Relaxed crystal structures

HoBS3 (P63/m), relaxed in r2SCAN+rVV10:
{"group": "P6_3/m", "cell": {"a": 5.947, "c": 7.109}, "sites": [["Ho", "2b", 0, 0, 0], ["B", "2c", "1/3", "2/3", 0.25], ["S", "6h", 0.3375, 0.3624, 0.25]]}

Ho2LuScS6 (R3), relaxed in r2SCAN+rVV10:
{"group": "R3", "cell": {"a": 6.703, "c": 18.077}, "sites": [["Ho", "3a", 0, 0, 0.099], ["Ho", "3a", 0, 0, 0.8994], ["Sc", "3a", 0, 0, 0.402], ["Lu", "3a", 0, 0, 0.5999], ["S", "9b", 0.3056, 0.9867, -0.0008], ["S", "9b", 0.7018, -0.0042, 0.4974]]}

Ho2LuAlS6 (R3), relaxed in r2SCAN+rVV10:
{"group": "R3", "cell": {"a": 6.614, "c": 17.671}, "sites": [["Ho", "3a", 0, 0, 0.0972], ["Ho", "3a", 0, 0, 0.895], ["Al", "3a", 0, 0, 0.3982], ["Lu", "3a", 0, 0, 0.5982], ["S", "9b", 0.3026, 0.9669, -0.0044], ["S", "9b", 0.7053, -0.015, 0.4887]]}

Ho2S3 (R-3), relaxed in r2SCAN+rVV10:
{"group": "R-3", "cell": {"a": 6.81, "c": 19.094}, "sites": [["Ho", "6c", 0, 0, 0.3126], ["Ho", "3a", 0, 0, 0], ["Ho", "3b", 0, 0, 0.5], ["S", "18f", 0.3498, 0.9826, 0.2566]]}

HoLuS3 (R3), relaxed in r2SCAN+rVV10:
{"group": "R3", "cell": {"a": 6.729, "c": 19.128}, "sites": [["Ho", "3a", 0, 0, 0.3122], ["Ho", "3a", 0, 0, 0.499], ["Lu", "3a", 0, 0, 0.6839], ["Lu", "3a", 0, 0, 0.0007], ["S", "9b", 0.3552, 0.9867, 0.2563], ["S", "9b", 0.6533, 0.0146, 0.7426]]}

Ho2LuScS6 (R3), relaxed in r2SCAN+rVV10:
{"group": "R3", "cell": {"a": 6.636, "c": 19.033}, "sites": [["Ho", "3a", 0, 0, 0.312], ["Ho", "3a", 0, 0, 0.4994], ["Lu", "3a", 0, 0, 0.685], ["Sc", "3a", 0, 0, 0.0009], ["S", "9b", 0.3651, 0.9948, 0.2571], ["S", "9b", 0.6428, 0.0058, 0.7425]]}

HoLuS3 (R3), relaxed in r2SCAN:
{"group": "R3", "cell": {"a": 6.754, "c": 19.227}, "sites": [["Ho", "3a", 0, 0, 0.3122], ["Ho", "3a", 0, 0, 0.499], ["Lu", "3a", 0, 0, 0.684], ["Lu", "3a", 0, 0, 0.0006], ["S", "9b", 0.3549, 0.9853, 0.2567], ["S", "9b", 0.6532, 0.0158, 0.742]]}

HoLuS3 (R32), relaxed in r2SCAN+rVV10:
{"group": "R32", "cell": {"a": 6.654, "c": 19.653}, "sites": [["Ho", "6c", 0, 0, 0.086], ["Lu", "6c", 0, 0, 0.2604], ["S", "9d", 0.3244, 0, 0], ["S", "9e", 0.627, 0, 0.5]]}
